Relaxed structures from a DFT study of these cases:
- C on O's site with added F near the interface of amorphous SiO2 on amorphous InGaZnO4 (model 2)
- C on O's site near the interface of amorphous SiO2 on amorphous InGaZnO4 (model 2)

They can include metastable forms and reference structures, such as a clean host or a free molecule. Learned potentials proposed many of the starting structures, and made any amorphous part.

A periodic cell (CGa20In20O149Si35Zn20, charge +2), relaxed in r2SCAN:
245
Lattice="11 0 0 0 11 0 0 0 26.7144" pbc="T T T"
O 4.771 3.157 0.012
In 8.466 5.841 0.044
Zn 9.006 1.148 0.131
O 7.011 1.465 0.136
O 3.544 9.042 0.085
O 7.273 3.983 0.534
Zn 10.743 3.493 0.61
O 6.719 6.926 0.681
O 6.811 9.494 0.82
O 9.728 10.475 0.786
Zn 5.877 0.165 0.874
O 9.793 7.726 1.147
Ga 2.561 10.49 1.053
Zn 2.741 7.554 1.208
O 4.221 0.07 1.738
Zn 2.38 2.547 1.705
O 4.032 6.221 1.671
O 9.601 2.341 1.802
O 1.456 9.172 1.773
O 1.041 4.068 2.009
O 9.138 5.332 2.036
O 1.569 0.849 2.137
In 8.553 9.16 2.086
Zn 10.608 0.6 2.197
Zn 10.83 6.516 2.217
In 7.983 3.491 2.523
In 5.797 6.67 2.55
O 1.576 6.83 2.904
O 3.512 3.278 3.021
O 6.643 2.037 3.189
In 2.924 5.242 3.166
O 7.555 7.68 3.377
Ga 4.621 10.289 3.413
O 9.108 10.769 3.355
Ga 1.705 8.594 3.583
O 3.622 8.762 3.623
O 6.443 10.232 3.646
O 6.86 5.118 3.653
In 0.169 3.554 3.808
Ga 8.605 6.03 3.765
Zn 4.905 2.391 3.975
Ga 7.545 0.681 4.051
Zn 1.966 0.787 4.128
O 9.244 4.111 4.338
O 10.18 6.804 4.301
O 3.885 0.643 4.425
O 4.538 6.29 4.41
O 0.376 1.731 4.645
O 0.974 10.017 4.557
Zn 10.131 0.123 5.047
O 1.698 4.676 5.043
Zn 6.966 8.744 5.014
Ga 5.866 5.239 5.325
O 8.593 1.387 5.389
Ga 3.824 7.763 5.411
O 1.912 7.836 5.49
O 4.751 3.676 5.559
In 0.397 6.372 5.941
O 5.092 9.109 5.881
O 8.377 9.641 6.02
Ga 2.935 3.664 6.08
O 6.79 6.851 6.101
O 6.074 1.07 6.297
In 9.041 3.27 6.288
O 2.581 1.86 6.397
Ga 1.131 9.515 6.411
In 4.235 0.191 6.492
O 7.123 4.347 6.518
O 10.986 10.988 6.842
Zn 7.778 0.378 7.03
O 9.638 5.455 6.966
O 4.159 6.759 7.043
Ga 0.842 1.603 7.102
Zn 6.073 2.791 7.133
O 10.947 3.213 7.191
Ga 7.893 5.96 7.313
O 2.715 9.911 7.259
Zn 5.69 7.934 7.411
O 10.923 8.349 7.397
Ga 9.153 8.985 7.52
O 3.16 4.131 7.847
O 8.277 2.084 7.926
O 1.326 6.166 7.945
Ga 3.155 5.948 8.309
Zn 10.961 4.778 8.392
O 8.237 7.605 8.379
O 4.342 0.752 8.631
O 8.341 10.225 8.701
Zn 3.079 2.423 8.794
O 1.401 1.547 8.894
O 5.406 8.857 9.012
O 7.419 5.407 9.137
Ga 0.651 7.688 9.149
O 6.113 3.079 9.157
In 3.525 9.782 9.163
Ga 7.992 2.65 9.592
O 2.591 7.773 9.609
O 10.482 6.331 9.723
Ga 5.851 4.776 9.848
O 4.216 5.663 9.92
Ga 8.706 6.54 9.927
Zn 9.762 10.705 9.946
Ga 0.055 1.622 10.12
O 0.21 9.23 10.181
In 7.056 9.179 10.154
In 5.221 1.376 10.436
O 10.652 3.573 10.392
C 9.388 3.769 10.489
O 3.802 2.856 10.558
O 3.298 10.704 11.033
O 7.302 1.999 11.239
Ga 3.442 7.278 11.222
O 8.948 4.651 11.295
O 7.84 7.413 11.289
O 5.944 10.624 11.361
O 8.625 9.982 11.451
Ga 3.759 4.33 11.589
In 1.324 10.278 11.673
O 0.863 1.347 11.763
O 5.838 4.739 11.801
O 5.102 7.926 11.839
O 2.875 5.854 12.256
O 2.562 8.559 12.428
In 7.468 0.351 12.633
In 4.34 9.77 12.642
In 9.323 8.476 12.747
Zn 7.034 3.416 12.757
In 6.415 6.596 12.762
O 10.595 6.814 12.846
Zn 9.983 5.079 12.952
O 3.275 3.47 13.132
Zn 1.285 7.428 13.345
O 0.179 9.43 13.35
In 1.468 2.317 13.471
O 6.265 1.859 13.623
O 10.53 3.3 13.779
O 1.871 0.281 13.973
O 8.266 4.332 13.968
O 8.013 7.26 13.992
O 8.44 10.279 14.095
O 5.356 10.564 14.2
In 3.183 5.113 14.397
O 5.132 6.263 14.469
Si 0.838 10.255 14.633
Si 5.427 1.069 14.79
Si 9.363 3.543 14.921
O 3.963 1.664 15.09
O 2.033 6.706 15.087
O 1.905 3.382 15.262
O 10.624 10.925 15.452
O 8.654 2.254 15.596
Si 8.076 7.552 15.611
O 1.543 9.199 15.617
Si 9.158 10.241 15.551
O 4.009 8.326 15.679
Si 5.21 7.256 15.794
O 9.252 8.641 15.847
O 6.579 8.078 15.934
Si 3.145 2.688 16.018
O 10.023 4.473 16.091
Si 2.466 7.972 16.052
O 6.242 1.259 16.172
O 4.13 4.019 16.222
O 8.365 6.324 16.589
Si 7.76 1.421 16.69
O 8.384 10.941 16.76
O 4.972 6.307 17.077
O 2.688 1.96 17.336
Si 9.474 5.391 17.321
Si 4.889 4.754 17.486
O 2.359 7.698 17.615
O 6.335 4.117 17.67
O 7.796 2.058 18.159
O 10.55 6.267 18.152
O 0.515 0.821 18.363
O 8.781 4.473 18.439
Si 1.808 1.791 18.661
Si 7.489 3.556 18.671
O 3.975 4.536 18.776
O 1.29 3.217 19.206
Si 2.533 7.919 19.213
O 9.814 9.764 19.28
Si 10.755 0.064 19.589
O 3.014 9.412 19.58
O 2.839 1.078 19.682
Si 10.828 6.567 19.747
O 3.638 6.919 19.798
O 1.118 7.526 19.863
O 7.072 3.602 20.202
Si 3.833 5.373 20.172
O 9.835 1.14 20.393
O 0.069 5.148 20.51
O 9.642 7.425 20.453
Si 2.546 10.691 20.464
Si 1.196 3.985 20.635
Si 9.237 8.985 20.626
O 0.947 10.59 20.593
O 2.603 4.717 20.97
O 5.2 5.308 20.98
O 7.646 9.066 20.966
Si 6.375 4.328 21.466
Si 9.347 0.583 21.844
O 0.955 2.837 21.753
O 9.795 9.974 21.847
O 3.209 10.809 21.907
O 7.727 0.544 21.953
Si 7.177 10.015 22.226
O 5.701 3.125 22.295
O 7.396 5.242 22.272
O 5.583 9.898 22.295
O 10.033 1.498 22.981
Si 4.344 10.627 23.019
Si 0.469 2.24 23.17
O 8.728 7.352 23.277
O 9.686 4.984 23.397
Si 8.28 5.799 23.496
O 4.893 1.008 23.656
Si 5.257 2.572 23.714
O 7.802 9.693 23.696
O 1.397 1.191 24.017
O 3.9 3.319 24.248
O 0.519 3.45 24.228
O 3.717 9.764 24.222
O 1 5.97 24.286
Si 8.851 8.606 24.296
Si 10.829 4.868 24.498
O 10.322 9.06 24.707
O 6.447 2.883 24.778
O 3.299 7.223 24.842
O 7.599 5.588 24.916
Si 3.996 8.614 25.305
Si 2.094 6.311 25.419
O 5.598 8.387 25.361
Si 1.207 1.245 25.637
O 8.174 8.149 25.734
Si 3.459 3.483 25.782
O 2.728 4.9 26.014
O 10.284 4.89 26.048
O 10.792 1.813 26.186
O 1.521 10.777 26.241
O 2.388 2.302 26.302
Si 6.386 2.939 26.396
Si 6.739 8.259 26.465
O 1.346 7.133 26.598
In 0.043 8.973 26.627

A periodic cell (CGa20In20O149Si35Zn20, charge +4), relaxed in HSE06:
245
Lattice="11 0 0 0 11 0 0 0 26.7144" pbc="T T T"
O 1.228 6.886 0.072
In 10.778 9.265 0.073
Zn 8.91 1.285 0.166
O 6.888 1.431 0.226
Zn 10.745 3.513 0.472
O 7.144 3.911 0.605
O 6.51 6.847 0.664
Zn 5.732 0.076 0.824
O 6.668 9.431 0.824
Zn 2.755 7.733 1.012
O 9.538 10.701 1.013
Ga 2.456 10.555 1.066
O 9.801 8.077 1.474
Zn 2.463 2.511 1.649
Zn 10.915 6.502 1.607
O 3.771 6.34 1.727
O 4.128 0.041 1.784
O 9.592 2.508 1.802
O 1.094 4.114 1.833
O 1.505 9.105 1.786
O 9.094 5.499 1.919
O 1.522 0.876 2.121
In 8.326 9.384 2.235
Zn 10.416 0.733 2.487
In 7.912 3.49 2.615
In 5.581 6.681 2.557
O 3.51 3.328 2.987
In 2.73 5.245 3.123
O 1.029 6.728 3.295
O 7.289 7.781 3.273
Ga 4.505 10.246 3.449
O 6.648 2.111 3.48
In 0.105 3.429 3.48
Ga 8.419 6.271 3.471
O 6.795 5.161 3.552
Ga 1.615 8.539 3.596
O 8.895 10.841 3.643
O 3.513 8.701 3.712
O 6.314 10.251 3.717
Zn 4.803 2.372 4.003
Zn 1.839 0.669 4.144
O 9.324 4.044 4.215
O 0.164 1.604 4.338
O 4.394 6.19 4.419
O 3.752 0.599 4.479
Ga 7.311 0.708 4.5
O 0.89 9.896 4.639
O 1.6 4.504 4.902
O 9.299 6.805 4.978
Zn 6.844 8.709 5.057
Zn 10.082 0.074 5.256
Ga 5.837 5.164 5.277
In 0.315 6.267 5.406
Ga 3.747 7.641 5.516
O 1.834 7.7 5.627
O 4.726 3.665 5.659
O 8.602 1.291 5.824
O 6.664 6.712 5.999
O 5.026 8.972 5.958
O 6.108 0.943 6.111
In 9.314 3.182 6.138
Ga 2.861 3.67 6.053
O 8.182 9.505 6.258
O 7.409 4.247 6.364
In 4.269 0.014 6.475
Ga 8.355 5.954 6.5
Ga 1.114 9.399 6.523
O 2.566 1.881 6.564
O 10.113 5.169 6.761
O 0.121 10.959 6.95
Zn 6.224 2.731 7.075
O 4.056 6.676 7.164
Zn 7.726 0.175 7.326
O 2.718 9.826 7.325
Zn 5.72 7.699 7.464
O 10.88 8.321 7.513
Ga 0.988 1.421 7.58
O 10.752 2.771 7.594
Ga 9.049 8.667 7.627
O 2.59 4.281 7.774
Zn 0.449 4.495 8.143
O 8.335 6.979 8.081
O 4.498 0.516 8.543
O 7.386 1.699 8.508
Zn 3.439 2.521 8.482
Ga 3.012 6.045 8.506
O 1.194 6.178 8.691
O 5.245 3.234 8.793
O 8.351 9.804 8.939
O 5.515 8.651 9.065
O 1.838 1.678 9.21
In 3.64 9.664 9.215
Ga 0.629 7.806 9.274
O 7.481 4.699 9.495
Ga 8.144 2.85 9.654
Ga 8.742 6.17 9.736
O 2.809 7.783 9.804
Ga 5.717 4.614 9.93
O 10.151 4.787 10.013
O 0.637 9.559 10.019
In 5.636 1.319 10.066
O 4.03 5.475 10.078
O 10.03 7.51 10.197
Zn 9.785 9.885 10.177
C 9.783 3.574 10.35
In 6.909 8.853 10.531
Ga 2.269 1.64 10.974
O 4.01 2.398 11.032
O 3.281 10.692 11.058
O 7.316 2.115 11.188
O 7.782 6.916 11.201
O 10.286 3.049 11.33
O 6.007 10.629 11.345
Ga 3.707 7.136 11.366
Ga 3.582 4.133 11.585
O 8.618 9.611 11.744
In 1.508 9.877 11.842
O 1.855 3.431 11.861
O 5.671 4.589 11.853
O 0.961 0.891 12.041
O 5.354 7.891 11.957
Zn 0.311 4.628 12.195
In 9.541 7.758 12.341
O 2.807 8.308 12.534
In 7.499 0.339 12.624
O 3.21 5.665 12.581
Zn 6.981 3.353 12.732
O 0.036 6.406 12.693
In 4.395 9.836 12.792
In 6.65 6.336 12.908
O 8.124 4.713 13.552
Zn 1.43 7.292 13.576
O 0.451 9.099 13.566
O 6.258 1.895 13.682
In 0.871 2.115 13.652
O 9.096 0.757 13.772
O 10.533 3.614 13.929
O 2.609 10.623 13.89
O 8.209 7.484 13.96
O 5.776 10.521 14.184
O 2.509 3.195 14.586
In 3.442 5.244 14.568
O 5.323 6.313 14.567
Si 1.328 10.027 14.635
Si 9.199 4.166 14.694
Si 5.755 0.985 14.918
O 0.302 0.277 14.97
Si 9.629 0.053 15.097
O 9.095 9.542 15.245
O 2.167 6.685 15.316
Si 8.259 8.178 15.443
O 4.305 1.442 15.483
O 8.341 3.058 15.494
O 9.775 5.176 15.828
O 4.129 8.301 15.847
Si 3.311 2.611 15.884
Si 5.418 7.327 15.875
O 6.694 8.275 15.864
O 1.625 9.173 15.965
O 6.746 1.101 16.188
O 4.146 4.044 16.22
Si 2.611 7.939 16.299
O 9.31 0.823 16.46
Si 8.111 1.883 16.575
O 8.928 7.388 16.66
O 2.299 2.193 17.021
O 5.293 6.276 17.103
Si 9.419 5.955 17.211
Si 4.838 4.799 17.556
O 2.583 7.575 17.834
O 6.042 3.877 17.989
O 8.293 5.146 18.04
O 8.16 2.474 18.063
O 10.627 6.237 18.239
O 0.441 0.831 18.289
Si 1.715 1.826 18.487
Si 7.538 3.846 18.625
O 3.674 4.845 18.635
O 1.253 3.193 19.198
O 2.873 1.063 19.328
O 9.86 9.744 19.294
Si 2.611 7.916 19.421
Si 10.747 0.09 19.557
O 3.066 9.433 19.657
Si 10.878 6.565 19.82
O 1.152 7.541 19.965
O 7.476 3.803 20.223
Si 3.783 5.364 20.184
O 3.661 6.963 20.171
Si 2.591 10.816 20.341
O 9.79 1.127 20.362
O 9.686 7.418 20.511
O 0.998 10.733 20.538
Si 1.196 3.94 20.633
O 0.106 5.137 20.566
Si 9.28 8.977 20.639
O 5.235 5.034 20.704
O 2.625 4.612 20.994
O 7.684 9.023 20.959
Si 6.505 4.361 21.392
O 0.93 2.794 21.74
O 3.293 0.081 21.758
Si 9.314 0.574 21.812
O 7.702 0.494 21.938
O 9.812 9.984 21.854
O 7.257 5.513 22.196
O 5.557 9.87 22.166
Si 7.154 9.969 22.184
O 5.95 3.151 22.308
Si 4.367 10.678 22.877
O 9.952 1.521 22.95
Si 0.386 2.244 23.141
O 9.505 4.929 23.371
O 8.81 7.356 23.393
Si 8.174 5.864 23.459
O 5.005 0.99 23.581
Si 5.359 2.556 23.66
O 7.685 9.63 23.692
O 1.296 1.19 24.001
O 3.685 9.763 24.029
O 3.956 3.26 24.158
O 0.418 3.48 24.182
O 0.813 6.009 24.341
Si 8.755 8.628 24.377
Si 10.668 4.868 24.45
O 6.454 2.836 24.834
O 7.382 5.603 24.816
O 3.054 7.314 24.921
O 10.15 9.224 24.869
Si 3.89 8.681 25.192
O 5.47 8.343 25.351
Si 1.948 6.26 25.453
Si 1.096 1.251 25.605
Si 3.411 3.429 25.654
O 8.065 8.085 25.794
O 2.694 4.852 25.857
O 10.088 4.893 25.999
O 10.687 1.845 26.131
O 2.325 2.272 26.215
O 1.338 10.797 26.284
Si 6.273 2.872 26.432
Si 6.602 8.198 26.472
O 4.66 3.114 26.69
In 8.166 5.669 26.663
O 3.462 9.224 26.662

A periodic cell (CGa20In20O149Si35Zn20, charge +3, net moment 1 μB), relaxed in HSE06:
245
Lattice="11 0 0 0 11 0 0 0 26.7144" pbc="T T T"
In 8.406 5.734 0.006
O 7.037 1.376 0.065
O 3.549 9.055 0.063
O 7.321 3.87 0.523
Zn 10.78 3.522 0.64
O 6.721 6.863 0.682
O 9.692 10.486 0.72
Zn 5.873 0.081 0.821
O 6.83 9.431 0.819
Ga 2.576 10.5 1.046
Zn 2.752 7.569 1.204
O 9.846 7.807 1.213
O 4.234 0.07 1.732
Zn 2.433 2.566 1.719
O 4.035 6.247 1.705
O 1.482 9.192 1.772
Zn 10.582 0.638 2.048
O 1.115 4.104 2.031
O 9.111 5.364 2.016
O 1.566 0.883 2.14
O 9.82 2.492 2.082
In 8.562 9.173 2.095
Zn 10.831 6.552 2.249
In 8.023 3.519 2.554
In 5.801 6.67 2.563
O 1.586 6.86 2.925
O 3.574 3.316 3.011
O 6.694 2.077 3.202
In 2.901 5.248 3.158
O 9.139 10.796 3.323
O 7.542 7.704 3.376
Ga 4.633 10.327 3.427
Ga 1.723 8.619 3.585
O 3.629 8.808 3.646
O 6.455 10.282 3.645
In 0.1 3.453 3.712
O 6.878 5.144 3.664
Ga 8.611 6.063 3.762
Ga 7.593 0.706 4.029
Zn 4.94 2.425 3.98
Zn 1.967 0.773 4.097
O 10.175 6.848 4.298
O 3.894 0.677 4.442
O 9.271 4.172 4.372
O 4.553 6.322 4.423
O 0.985 10.037 4.559
O 0.491 1.799 4.833
Zn 10.164 0.14 5.028
O 1.715 4.69 5.036
Zn 6.964 8.778 5.008
Ga 5.89 5.285 5.329
O 8.629 1.423 5.376
Ga 3.83 7.79 5.412
O 1.914 7.866 5.5
O 4.782 3.725 5.574
In 0.436 6.351 5.873
O 5.103 9.14 5.881
O 8.365 9.682 6.025
Ga 2.96 3.725 6.077
O 6.797 6.872 6.124
In 9.056 3.309 6.303
O 6.083 1.111 6.352
Ga 1.15 9.545 6.422
In 4.261 0.206 6.5
O 2.67 1.926 6.498
O 7.154 4.374 6.536
O 0.008 0.016 6.835
Zn 7.811 0.44 7.025
Ga 0.842 1.67 6.958
O 9.654 5.522 6.961
Zn 6.029 2.858 7.108
O 4.156 6.816 7.058
O 10.934 3.255 7.244
Ga 7.908 5.991 7.322
O 2.741 9.935 7.267
Zn 5.687 7.976 7.418
O 10.931 8.411 7.427
Ga 9.158 9.003 7.493
O 3.164 4.184 7.848
O 1.332 6.22 7.927
O 8.366 2.1 7.974
Ga 3.155 5.987 8.307
Zn 10.957 4.861 8.367
O 8.237 7.649 8.386
O 4.359 0.747 8.659
Zn 3.103 2.411 8.704
O 8.407 10.26 8.709
O 1.385 1.533 8.823
O 5.43 8.904 9.027
O 6.096 3.133 9.149
Ga 0.674 7.721 9.117
O 7.421 5.449 9.16
In 3.536 9.795 9.172
Ga 7.933 2.729 9.577
O 2.596 7.798 9.62
O 10.483 6.4 9.733
Ga 5.84 4.823 9.861
O 4.199 5.679 9.93
Ga 8.703 6.596 9.936
Zn 9.861 10.56 9.923
Ga 0.191 1.757 10.101
In 7.089 9.234 10.139
O 0.331 9.319 10.159
O 10.623 3.571 10.429
In 5.205 1.387 10.451
O 3.774 2.853 10.527
C 9.361 3.791 10.512
O 3.312 10.706 11.057
O 7.29 2.014 11.22
Ga 3.42 7.28 11.234
O 8.95 4.68 11.302
O 7.828 7.476 11.292
O 5.971 10.635 11.367
O 8.686 10.03 11.451
Ga 3.698 4.325 11.561
In 1.373 10.263 11.749
O 0.713 1.281 11.768
O 5.816 4.748 11.809
O 5.08 7.918 11.845
O 2.86 5.855 12.252
O 2.562 8.56 12.452
In 7.491 0.377 12.615
In 4.371 9.753 12.632
Zn 6.981 3.415 12.782
In 6.373 6.603 12.77
In 9.28 8.489 12.792
O 10.551 6.834 12.86
Zn 9.921 5.106 13.009
O 3.13 3.474 13.082
Zn 1.253 7.43 13.362
O 0.156 9.418 13.364
In 1.383 2.316 13.496
O 6.241 1.823 13.603
O 10.492 3.285 13.788
O 1.783 0.3 13.963
O 8.242 4.304 13.982
O 7.971 7.234 13.991
O 8.407 10.26 14.08
O 5.292 10.551 14.219
In 3.138 5.091 14.396
O 5.09 6.237 14.47
Si 0.793 10.245 14.651
Si 5.39 1.056 14.782
Si 9.329 3.51 14.938
O 3.937 1.69 15.053
O 2.012 6.702 15.078
O 1.88 3.377 15.269
O 10.573 10.893 15.469
O 8.62 2.216 15.59
Si 8.04 7.519 15.614
O 1.545 9.205 15.607
Si 9.105 10.217 15.55
O 3.989 8.301 15.69
Si 5.176 7.221 15.803
O 9.206 8.619 15.826
O 6.547 8.036 15.938
Si 3.117 2.678 16.02
O 9.993 4.436 16.099
Si 2.446 7.963 16.052
O 6.199 1.26 16.161
O 4.088 4.012 16.232
O 8.361 6.298 16.581
Si 7.713 1.398 16.688
O 8.314 10.91 16.745
O 4.943 6.278 17.083
O 2.668 1.924 17.321
Si 9.455 5.363 17.327
Si 4.877 4.726 17.488
O 6.328 4.091 17.615
O 2.32 7.681 17.606
O 7.764 2.036 18.151
O 10.532 6.234 18.153
O 0.515 0.791 18.371
O 8.754 4.449 18.437
Si 7.455 3.539 18.648
Si 1.811 1.753 18.662
O 4.014 4.494 18.805
O 1.304 3.175 19.222
Si 2.521 7.886 19.202
O 9.819 9.74 19.285
Si 10.762 0.035 19.598
O 3.008 9.374 19.566
O 2.852 1.033 19.663
Si 10.823 6.534 19.745
O 3.63 6.885 19.767
O 1.115 7.485 19.859
O 7.006 3.605 20.164
Si 3.832 5.354 20.182
O 9.842 1.11 20.4
Si 2.554 10.652 20.45
O 0.065 5.114 20.498
O 9.648 7.4 20.453
Si 1.196 3.96 20.636
Si 9.247 8.957 20.625
O 0.957 10.564 20.594
O 2.596 4.699 20.968
O 5.178 5.319 21.027
O 7.66 9.032 20.972
Si 6.365 4.33 21.453
Si 9.351 0.549 21.843
O 0.946 2.832 21.773
O 9.802 9.945 21.847
O 3.225 10.762 21.888
O 7.736 0.505 21.965
O 7.429 5.223 22.226
Si 7.194 9.976 22.231
O 5.72 3.121 22.29
O 5.603 9.857 22.293
O 10.024 1.468 22.988
Si 4.363 10.596 22.995
Si 0.451 2.225 23.175
O 8.739 7.322 23.281
O 9.692 4.967 23.406
Si 8.281 5.771 23.472
O 4.904 0.985 23.613
Si 5.269 2.543 23.69
O 7.811 9.659 23.71
O 1.37 1.18 24.037
O 3.917 3.283 24.24
O 3.749 9.752 24.215
O 0.484 3.414 24.257
O 1.012 5.928 24.303
Si 8.854 8.565 24.305
Si 10.826 4.849 24.509
O 10.307 9.052 24.735
O 6.463 2.831 24.758
O 3.302 7.22 24.827
O 7.571 5.538 24.874
Si 4.008 8.601 25.295
Si 2.118 6.295 25.415
O 5.605 8.348 25.38
Si 1.195 1.263 25.65
O 8.183 8.075 25.737
Si 3.482 3.466 25.768
O 2.785 4.896 26.001
O 10.269 4.876 26.055
O 10.761 1.805 26.228
O 2.372 2.323 26.3
O 1.507 10.802 26.265
Si 6.403 2.864 26.37
Zn 8.969 0.97 26.499
Si 6.752 8.194 26.468
O 1.37 7.12 26.59
In 0.062 8.951 26.632
O 4.794 3.098 26.706

A periodic cell (CGa20In20O149Si35Zn20, charge +2), relaxed in HSE06:
245
Lattice="11 0 0 0 11 0 0 0 26.7144" pbc="T T T"
Zn 9.04 1.123 0.133
O 7.01 1.43 0.121
O 3.582 9.05 0.051
O 7.257 3.949 0.52
Zn 10.748 3.482 0.577
O 6.744 6.888 0.669
Zn 5.901 0.093 0.823
O 6.876 9.45 0.819
O 9.808 10.503 0.846
Ga 2.597 10.505 1.03
Zn 2.773 7.574 1.183
O 9.862 7.771 1.182
O 4.274 0.018 1.73
O 9.551 2.356 1.719
Zn 2.376 2.578 1.696
O 4.062 6.26 1.696
O 1.532 9.162 1.764
O 1.018 4.084 1.997
O 9.116 5.342 2.005
O 1.665 0.845 2.081
In 8.616 9.165 2.087
Zn 10.857 6.493 2.185
Zn 10.638 0.714 2.295
In 7.985 3.486 2.509
In 5.834 6.669 2.546
O 1.589 6.827 2.921
O 3.502 3.317 3.025
O 6.654 2.056 3.22
In 2.951 5.275 3.167
O 7.566 7.678 3.374
Ga 4.619 10.287 3.416
O 9.065 10.752 3.373
Ga 1.728 8.594 3.575
O 6.864 5.12 3.652
Ga 8.611 6.03 3.736
O 3.629 8.764 3.671
O 6.421 10.229 3.701
In 0.175 3.607 3.814
Ga 7.537 0.672 4.046
Zn 4.893 2.398 3.952
Zn 1.965 0.787 4.118
O 0.237 1.641 4.227
O 9.238 4.096 4.318
O 10.193 6.753 4.303
O 3.897 0.644 4.431
O 4.539 6.285 4.423
O 0.991 10 4.561
Zn 10.107 0.116 5.047
O 1.681 4.665 5.041
Zn 6.969 8.742 5.023
Ga 5.866 5.232 5.319
O 8.561 1.374 5.407
Ga 3.822 7.751 5.428
O 1.91 7.827 5.518
O 4.735 3.671 5.569
In 0.4 6.371 5.942
O 5.077 9.093 5.925
O 8.376 9.633 6.047
Ga 2.91 3.627 6.058
O 6.775 6.831 6.116
O 2.457 1.835 6.27
In 9.011 3.254 6.265
O 6.048 1.054 6.377
Ga 1.135 9.514 6.408
In 4.23 0.161 6.486
O 7.119 4.333 6.514
O 0.001 0.012 6.81
O 9.633 5.448 6.965
Zn 7.774 0.378 7.05
Zn 6.043 2.799 7.129
O 10.932 3.196 7.114
O 4.142 6.74 7.064
Ga 0.831 1.597 7.186
Ga 7.888 5.944 7.312
O 2.698 9.939 7.284
Zn 5.671 7.915 7.436
O 10.926 8.372 7.425
Ga 9.144 8.968 7.537
O 3.12 4.078 7.829
O 8.304 2.086 7.943
O 1.317 6.149 7.961
Ga 3.141 5.892 8.299
Zn 10.941 4.765 8.369
O 8.22 7.59 8.369
O 4.302 0.767 8.649
O 8.339 10.2 8.727
O 1.381 1.605 8.944
Zn 3.08 2.434 8.87
O 5.401 8.874 9.027
O 7.404 5.406 9.145
O 6.115 3.084 9.16
Ga 0.64 7.691 9.168
In 3.522 9.78 9.172
Ga 7.987 2.664 9.592
O 2.565 7.795 9.64
O 10.453 6.349 9.724
Ga 5.839 4.775 9.859
O 4.19 5.622 9.907
Ga 8.68 6.557 9.925
Zn 9.752 10.69 9.972
Ga 0.035 1.636 10.18
O 0.195 9.23 10.212
In 7.04 9.194 10.169
In 5.248 1.385 10.414
O 10.638 3.593 10.376
C 9.38 3.783 10.497
O 3.842 2.855 10.606
O 3.263 10.672 11.036
O 7.299 2.001 11.237
O 8.947 4.646 11.31
Ga 3.38 7.312 11.257
O 7.801 7.425 11.283
O 5.927 10.642 11.363
O 8.593 9.979 11.48
Ga 3.751 4.347 11.607
In 1.302 10.275 11.689
O 0.871 1.346 11.797
O 5.828 4.761 11.813
O 5.054 7.944 11.851
O 2.874 5.867 12.264
O 2.53 8.578 12.474
In 7.452 0.36 12.634
In 4.316 9.79 12.639
Zn 7.019 3.425 12.77
In 6.366 6.626 12.762
In 9.292 8.49 12.772
O 10.555 6.84 12.885
Zn 9.954 5.094 12.98
O 3.213 3.506 13.141
Zn 1.237 7.467 13.401
O 0.149 9.461 13.37
In 1.447 2.322 13.509
O 6.268 1.855 13.627
O 10.525 3.306 13.801
O 1.838 0.308 14.032
O 8.263 4.322 13.984
O 7.961 7.28 13.991
O 8.417 10.306 14.107
O 5.31 10.582 14.198
In 3.157 5.122 14.416
O 5.104 6.275 14.481
Si 0.81 10.269 14.66
Si 5.415 1.079 14.791
Si 9.355 3.535 14.938
O 3.967 1.709 15.08
O 2.021 6.71 15.101
O 1.893 3.386 15.289
O 10.595 10.918 15.488
O 8.646 2.249 15.609
Si 8.046 7.556 15.612
O 1.518 9.19 15.617
Si 9.126 10.248 15.563
O 3.99 8.333 15.696
Si 5.185 7.26 15.809
O 9.216 8.648 15.839
Si 3.139 2.699 16.032
O 6.555 8.074 15.955
O 10.011 4.469 16.102
Si 2.45 7.977 16.064
O 6.228 1.259 16.172
O 4.097 4.042 16.248
O 8.367 6.329 16.574
Si 7.74 1.423 16.698
O 8.353 10.941 16.774
O 4.95 6.315 17.09
O 2.709 1.942 17.339
Si 9.466 5.398 17.319
Si 4.89 4.763 17.495
O 6.342 4.129 17.612
O 2.341 7.694 17.62
O 10.543 6.269 18.147
O 7.773 2.071 18.159
O 0.539 0.817 18.372
O 8.766 4.487 18.435
Si 7.468 3.577 18.646
Si 1.833 1.78 18.667
O 4.037 4.532 18.819
O 1.326 3.21 19.206
Si 2.536 7.911 19.213
O 9.843 9.759 19.276
Si 10.779 0.058 19.592
O 3.019 9.404 19.563
O 2.865 1.065 19.681
Si 10.835 6.559 19.74
O 3.649 6.92 19.789
O 1.13 7.506 19.866
O 7.011 3.648 20.159
Si 3.845 5.385 20.197
O 9.852 1.13 20.388
O 9.66 7.424 20.447
O 0.073 5.135 20.485
Si 2.566 10.678 20.456
Si 1.208 3.984 20.627
Si 9.264 8.983 20.619
O 0.969 10.587 20.593
O 2.6 4.733 20.968
O 7.676 9.063 20.956
O 5.181 5.342 21.055
Si 6.382 4.36 21.462
O 0.965 2.842 21.745
Si 9.372 0.576 21.84
O 9.82 9.97 21.838
O 3.24 10.774 21.89
O 7.757 0.531 21.957
O 7.449 5.266 22.212
Si 7.215 10.002 22.223
O 5.757 3.141 22.296
O 5.623 9.889 22.276
O 10.055 1.496 22.969
Si 4.383 10.616 22.993
Si 0.484 2.245 23.162
O 8.778 7.349 23.272
O 9.712 4.986 23.376
Si 8.31 5.802 23.46
O 4.915 1.009 23.606
Si 5.285 2.566 23.694
O 7.83 9.671 23.693
O 1.419 1.2 23.998
O 3.931 3.314 24.222
O 0.53 3.455 24.214
O 3.779 9.756 24.203
O 1.022 5.968 24.278
Si 8.885 8.594 24.301
Si 10.847 4.874 24.483
O 10.336 9.073 24.734
O 6.464 2.849 24.771
O 3.329 7.225 24.814
O 7.598 5.567 24.857
Si 4.037 8.605 25.285
Si 2.126 6.316 25.398
O 5.637 8.367 25.368
Si 1.234 1.246 25.618
O 8.209 8.1 25.726
Si 3.479 3.481 25.75
O 2.773 4.908 25.983
O 10.282 4.896 26.023
O 10.821 1.809 26.158
O 1.561 10.778 26.209
O 2.4 2.318 26.269
Si 6.385 2.893 26.384
Si 6.782 8.222 26.462
O 1.385 7.136 26.577
In 0.075 9.004 26.645
O 4.776 3.135 26.703
In 8.427 5.753 26.711
